Relaxed surfaces of LiIn2S4 (Fd-3m)

Miller indices refer to the conventional cell with roughly a = 10.7 Å. A slab's termination, or an adsorbate's site, needn't be the most stable one. Unless it was free, the lattice is the bulk crystal's, which may come from another functional.

A (211) slab (20 In, 10 Li and 40 S atoms, net moment 0.8 μB), relaxed in r2SCAN+rVV10 with the first 20 atoms held:
70
Lattice="7.537 0 0 0 18.4617 0 0 0 25.3082" pbc="T T F"
S 3.846 13.878 11.521
S 7.459 13.878 11.521
S 0.078 4.584 11.611
S 3.691 4.584 11.611
In 0 9.231 11.566
In 3.768 9.231 11.566
S 5.653 10.738 12.565
S 1.884 1.633 12.654
S 5.653 1.57 12.744
In 1.884 6.154 12.654
S 1.884 10.674 12.654
Li 1.884 13.077 12.654
In 5.653 15.385 12.654
Li 1.884 17.692 12.654
In 0 3.077 13.742
In 3.768 3.077 13.742
S 0.078 7.724 13.697
S 3.691 7.724 13.697
S 3.846 16.892 13.787
S 7.459 16.892 13.787
S 6.135 7.098 7.001
S 2.689 16.465 7.242
S 1.084 15.157 7.283
S 5.419 5.442 8.006
S 2.11 4.443 8.286
S 5.474 13.904 8.357
In 5.787 9.023 8.545
Li 1.951 11.47 8.456
In 2.018 0.02 8.732
S 3.925 1.483 9.034
In 7.385 4.225 8.987
S 3.938 10.571 9.248
S 0.131 1.628 9.263
S 7.469 10.691 9.324
Li 3.325 6.059 9.501
In 7.391 15.329 9.481
In 3.858 15.478 9.529
In 2.32 2.837 10.4
S 5.688 16.92 10.439
Li 5.745 0.819 10.48
In 5.624 12.313 10.451
S 1.817 16.747 10.488
S 1.881 7.707 10.581
S 5.637 7.73 10.646
Li 5.66 5.558 11.186
Li 5.66 6.749 14.122
S 1.881 4.6 14.727
S 5.637 4.577 14.662
Li 5.745 11.489 14.829
S 1.817 14.022 14.821
In 2.32 9.471 14.908
S 5.688 13.85 14.869
In 5.624 18.457 14.857
Li 3.325 6.249 15.807
In 3.858 15.291 15.779
In 7.391 15.441 15.827
S 7.469 1.617 15.984
S 0.131 10.68 16.045
S 3.938 1.737 16.06
In 7.385 8.083 16.321
S 3.925 10.824 16.274
In 2.018 12.288 16.576
In 5.787 3.285 16.763
Li 1.951 0.838 16.852
S 2.11 7.864 17.022
S 5.474 16.866 16.952
S 5.419 6.866 17.302
S 1.084 15.613 18.025
S 2.689 14.305 18.067
S 6.135 5.21 18.307

A (211) slab (20 In, 10 Li and 40 S atoms, net moment 2 μB), relaxed in r2SCAN+rVV10 with the first 20 atoms held:
70
Lattice="7.537 0 0 0 18.4617 0 0 0 25.2187" pbc="T T F"
In 0 9.231 11.521
In 3.768 9.231 11.521
S 3.846 13.878 11.477
S 7.459 13.878 11.477
S 0.078 4.584 11.566
S 3.691 4.584 11.566
S 5.653 10.738 12.52
S 1.884 1.633 12.609
In 1.884 6.154 12.609
S 1.884 10.674 12.609
Li 1.884 13.077 12.609
In 5.653 15.385 12.609
Li 1.884 17.692 12.609
S 5.653 1.57 12.699
In 0 3.077 13.697
In 3.768 3.077 13.697
S 0.078 7.724 13.652
S 3.691 7.724 13.652
S 3.846 16.892 13.742
S 7.459 16.892 13.742
S 2.002 17.337 6.345
S 2.826 15.591 6.992
S 1.23 14.312 7.443
S 5.384 5.24 8.039
S 1.818 4.118 8.142
In 6.964 3.553 8.169
Li 1.925 12.103 8.336
S 5.5 13.899 8.334
S 6.847 1.153 8.421
In 1.564 0.147 8.457
In 5.678 9.476 8.681
S 3.322 1.782 8.935
Li 3.204 5.855 9.24
S 3.747 10.786 9.249
S 0.027 10.84 9.265
In 7.411 15.274 9.419
In 3.864 15.472 9.508
S 1.799 16.839 10.193
Li 5.382 0.856 10.358
Li 5.706 5.367 10.422
S 5.664 7.78 10.389
S 5.688 16.92 10.393
S 1.934 7.719 10.495
In 5.632 12.376 10.462
In 1.954 3.136 10.592
In 1.954 9.172 14.627
S 1.934 4.589 14.724
S 5.664 4.528 14.829
Li 5.706 6.941 14.797
S 5.688 13.85 14.825
In 5.632 18.393 14.756
Li 5.382 11.452 14.86
S 1.799 13.931 15.026
In 3.864 15.298 15.71
In 7.411 15.495 15.799
S 0.027 1.468 15.953
S 3.747 1.522 15.97
Li 3.204 6.453 15.979
S 3.322 10.525 16.284
In 5.678 2.832 16.538
S 6.847 11.155 16.798
In 1.564 12.161 16.761
Li 1.925 0.205 16.882
S 5.5 16.871 16.885
In 6.964 8.755 17.049
S 1.818 8.19 17.077
S 5.384 7.068 17.18
S 1.23 16.458 17.776
S 2.826 15.179 18.227
S 2.002 13.433 18.874

A (110) slab (12 In, 6 Li and 24 S atoms, net moment 1.7 μB), relaxed in r2SCAN+rVV10:
42
Lattice="7.537 0 0 0 10.6589 0 0 0 25.8005" pbc="T T F"
S 5.852 4.684 6.406
S 5.835 0.065 7.238
In 5.754 2.52 7.399
S 2.786 8.864 7.782
Li 5.896 5.583 8.647
S 0.97 8.341 8.627
S 3.821 2.582 9.026
In 3.828 0.052 9.148
S 7.534 2.632 9.175
In 7.468 0.065 9.254
Li 1.936 3.908 9.421
S 5.606 0.008 10.912
S 1.909 10.656 10.877
S 5.622 5.332 11.015
S 1.852 5.567 11.047
In 5.607 2.726 11.055
In 1.726 8.116 11.168
Li 1.866 1.393 12.88
S 7.427 2.75 12.88
S 3.791 2.806 12.88
In 7.492 5.335 12.88
In 3.741 5.409 12.88
S 3.628 8.015 12.88
S 7.424 7.981 12.879
Li 5.531 9.378 12.88
In 1.725 8.116 14.591
In 5.606 2.726 14.704
S 5.622 5.332 14.744
S 1.852 5.567 14.713
S 5.606 0.008 14.848
S 1.908 10.656 14.882
Li 1.935 3.906 16.337
In 7.467 0.065 16.506
In 3.828 0.052 16.611
S 7.533 2.632 16.586
S 3.82 2.581 16.733
Li 5.891 5.582 17.113
S 0.969 8.341 17.132
S 2.786 8.864 17.977
In 5.752 2.519 18.362
S 5.834 0.065 18.522
S 5.844 4.683 19.354

A (310) slab (28 In, 14 Li and 56 S atoms, net moment 0.8 μB), relaxed in r2SCAN+rVV10 with the first 34 atoms held:
98
Lattice="10.6589 0 0 0 16.8532 0 0 0 26.1372" pbc="T T F"
S 7.939 3.44 11.349
S 8.049 11.867 11.349
S 2.72 3.301 11.418
In 5.329 3.371 11.383
S 2.61 11.728 11.418
In 0 11.797 11.383
Li 9.327 1.685 12.226
S 5.384 5.864 12.157
In 7.994 5.899 12.226
Li 6.662 10.112 12.226
In 7.994 14.325 12.226
S 10.604 14.291 12.157
S 10.604 5.933 12.295
S 5.384 14.36 12.295
S 2.72 0.069 13.034
S 2.61 8.496 13.034
In 5.329 0 13.069
In 0 8.427 13.069
S 8.049 8.357 13.103
S 7.939 16.784 13.103
S 5.275 2.493 13.842
S 0.055 10.92 13.842
In 2.665 2.528 13.911
Li 3.997 6.741 13.911
In 2.665 10.955 13.911
Li 1.332 15.168 13.911
S 0.055 2.563 13.981
S 5.275 10.989 13.981
S 8.049 5.125 14.719
S 7.939 13.552 14.719
S 2.61 4.987 14.789
In 0 5.056 14.754
S 2.72 13.413 14.789
In 5.329 13.483 14.754
S 5.43 7.952 6.821
S 2.415 16.336 7.434
In 3.15 8.064 7.497
S 8.199 1.952 7.588
S 2.314 1.485 7.688
S 8.307 10.317 7.756
In 5.826 10.107 8.049
S 2.438 10.268 7.975
Li 0.063 10.43 8.229
In 10.497 2.115 8.346
S 5.548 12.538 8.261
S 10.526 4.523 8.521
S 5.446 4.287 8.825
S 10.556 12.862 8.774
In 8.001 4.159 8.923
In 7.976 12.588 8.917
Li 7.052 0.42 9.019
S 2.56 15.406 9.218
S 2.762 6.821 9.553
S 7.973 15.127 9.619
In 5.391 6.664 9.749
S 7.943 6.684 9.674
Li 8.535 8.962 9.692
In 10.465 15.122 9.845
S 0.122 0.728 10.392
S 5.326 9.203 10.373
Li 4.491 12.972 10.439
S 5.227 0.881 10.521
Li 1.238 5.027 10.452
In 2.676 9.344 10.524
S 0.043 9.337 10.57
In 2.695 0.913 10.675
In 7.937 7.525 15.399
Li 9.868 12.355 15.605
S 5.355 15.942 15.565
In 7.941 15.968 15.561
S 10.484 7.508 15.727
S 10.565 16.053 15.661
Li 6.424 3.527 15.762
S 5.401 7.677 15.771
In 0.067 1.693 16.403
Li 2.117 7.872 16.357
In 5.199 10.205 16.356
S 2.633 1.721 16.461
S 7.981 1.683 16.458
S 2.681 10.149 16.502
S 7.885 9.778 16.907
Li 3.371 16.315 16.862
In 2.686 4.208 17.192
In 2.725 12.651 17.179
S 0.092 4.119 17.312
S 5.261 12.507 17.336
S 5.17 4.178 17.821
Li 0.168 6.411 17.877
S 0.263 12.652 17.87
In 4.913 6.575 17.96
In 10.651 15.175 18.013
S 8.034 15.092 18.218
S 2.498 6.568 18.361
In 8.359 0.596 18.564
S 2.437 14.768 18.575
S 7.762 8.826 18.713
S 0.046 0.75 19.046
S 5.839 8.552 19.284

A (111) slab (8 In, 4 Li and 16 S atoms), relaxed in r2SCAN+rVV10 with the first 9 atoms held:
28
Lattice="7.537 0 0 -3.7685 6.5272 0 0 0 26.6478" pbc="T T F"
In 0 2.176 11.817
In 3.768 2.176 11.817
In 1.884 5.439 11.817
S 3.846 0.045 13.324
S 7.459 0.045 13.324
S 5.653 3.174 13.324
S 1.884 3.264 13.261
Li -1.884 5.439 14.125
In 5.653 1.088 14.894
S -0.061 4.322 8.288
S 3.829 4.322 8.288
In 1.884 2.767 8.376
Li 5.653 2.836 8.776
S 1.884 1.219 10.218
S 5.653 1.114 10.314
S -0.097 4.452 10.369
S 3.865 4.452 10.369
Li -1.884 5.674 11.523
Li 1.884 3.722 15.695
S 0.007 2.357 16.212
S 3.761 2.357 16.212
S -1.884 5.723 16.607
S 1.884 5.835 16.872
In -1.884 3.466 17.451
In 0.041 0.616 18.032
In 3.727 0.616 18.032
S 5.653 1.899 19.349
S 1.884 0.603 19.676

A (100) slab (32 In, 16 Li and 64 S atoms, net moment 2.6 μB), relaxed in r2SCAN+rVV10 with the first 56 atoms held:
112
Lattice="7.537 0 0 0 30.1478 0 0 0 26.3861" pbc="T T F"
S 1.807 1.884 11.112
S 5.73 1.884 11.112
S 1.807 9.421 11.112
S 5.73 9.421 11.112
S 1.807 16.958 11.112
S 5.73 16.958 11.112
S 1.807 24.495 11.112
S 5.73 24.495 11.112
In 0 0 11.167
In 0 3.768 11.167
S 1.807 5.653 11.222
S 5.73 5.653 11.222
In 0 7.537 11.167
In 0 11.305 11.167
S 1.807 13.19 11.222
S 5.73 13.19 11.222
In 0 15.074 11.167
In 0 18.842 11.167
S 1.807 20.727 11.222
S 5.73 20.727 11.222
In 0 22.611 11.167
In 0 26.379 11.167
S 1.807 28.264 11.222
S 5.73 28.264 11.222
Li 3.768 1.884 12.499
Li 3.768 9.421 12.499
Li 3.768 16.958 12.499
Li 3.768 24.495 12.499
S 0 3.846 13.777
In 1.884 5.653 13.832
In 5.653 5.653 13.832
S 0 7.459 13.777
S 0 11.383 13.777
In 1.884 13.19 13.832
In 5.653 13.19 13.832
S 0 14.996 13.777
S 0 18.92 13.777
In 1.884 20.727 13.832
In 5.653 20.727 13.832
S 0 22.533 13.777
S 0 26.457 13.777
In 1.884 28.264 13.832
In 5.653 28.264 13.832
S 0 30.07 13.777
S 3.768 3.846 13.887
S 3.768 7.459 13.887
S 3.768 11.383 13.887
S 3.768 14.996 13.887
S 3.768 18.92 13.887
S 3.768 22.533 13.887
S 3.768 26.457 13.887
S 3.768 30.07 13.887
Li 0 1.884 15.164
Li 0 9.421 15.164
Li 0 16.958 15.164
Li 0 24.495 15.164
Li 0 12.98 7.027
S 3.768 8.461 7.296
S 0 16.667 7.5
S 0 1.412 7.557
S 3.768 10.657 7.555
S 3.768 0.086 8.071
S 3.768 3.759 8.08
S 3.768 15.174 8.058
S 3.768 18.855 8.081
S 0 11.125 8.359
S 0 7.512 8.462
S 0 14.791 8.457
S 0 29.727 8.55
In 2.226 1.903 8.659
In 5.311 1.903 8.659
In 1.758 9.311 8.658
In 5.779 9.311 8.658
In 2.233 17.001 8.673
In 5.304 17.001 8.673
Li 3.768 28.706 9.913
Li 3.768 5.185 9.98
Li 3.768 13.65 9.962
Li 3.768 20.33 9.954
In 3.768 3.16 16.234
In 3.768 8.099 16.248
In 3.768 15.055 16.345
In 3.768 22.455 16.346
In 3.768 26.507 16.336
In 3.768 11.321 16.414
In 3.768 30.087 16.402
In 3.768 18.853 16.512
S 1.937 20.752 16.512
S 5.6 20.752 16.512
S 2.015 13.215 16.583
S 5.522 13.215 16.583
S 1.959 28.237 16.579
S 5.578 28.237 16.579
S 2.012 16.919 16.693
S 5.525 16.919 16.693
Li 0 29.751 16.843
S 1.934 1.663 16.884
S 5.603 1.663 16.884
S 2.709 5.623 16.852
S 4.828 5.623 16.852
S 1.947 9.58 16.892
S 5.59 9.58 16.892
S 2.663 24.489 17.567
S 4.874 24.489 17.567
Li 0 13.565 17.826
Li 0 20.238 17.851
In 1.556 16.914 19.123
In 5.981 16.914 19.123
S 3.768 19.329 19.153
S 0 15.072 19.698
S 0 18.736 19.681
S 3.768 17.545 20.208

A (100) slab (16 In, 8 Li and 32 S atoms, net moment 3.6 μB), relaxed in r2SCAN+rVV10:
56
Lattice="7.537 0 0 0 15.0739 0 0 0 25.1085" pbc="T T F"
S 3.768 4.593 6.167
S 3.768 6.712 6.167
S 0 3.83 6.779
S 0 7.476 6.779
In 1.59 5.653 7.306
In 5.947 5.653 7.306
Li 0 2.343 8.666
Li 0 8.963 8.666
S 2.218 13.19 9.327
S 5.319 13.19 9.327
S 2.056 5.653 9.729
S 5.481 5.653 9.729
S 2.031 1.879 9.864
S 5.506 1.879 9.864
S 2.031 9.426 9.864
S 5.506 9.426 9.864
In 3.768 3.738 10.138
In 3.768 7.568 10.138
In 3.768 11.331 10.098
In 3.768 15.048 10.098
Li 0 13.19 10.997
Li 0 5.653 11.119
S 0 0.055 12.493
S 0 3.666 12.473
S 0 7.639 12.473
S 0 11.25 12.493
S 3.768 0.055 12.615
In 1.884 1.854 12.554
In 5.653 1.854 12.554
S 3.768 3.666 12.636
S 3.768 7.639 12.636
In 1.884 9.451 12.554
In 5.653 9.451 12.554
S 3.768 11.25 12.615
Li 3.768 5.653 13.99
Li 3.768 13.19 14.112
In 0 3.738 14.97
In 0 7.568 14.97
In 0 11.331 15.011
In 0 15.048 15.011
S 1.737 1.879 15.244
S 5.8 1.879 15.244
S 1.737 9.426 15.244
S 5.8 9.426 15.244
S 1.712 5.653 15.379
S 5.825 5.653 15.379
S 1.551 13.19 15.782
S 5.986 13.19 15.782
Li 3.768 2.343 16.442
Li 3.768 8.963 16.442
In 2.178 5.653 17.802
In 5.359 5.653 17.802
S 3.768 3.83 18.329
S 3.768 7.476 18.329
S 0 4.593 18.941
S 0 6.712 18.941
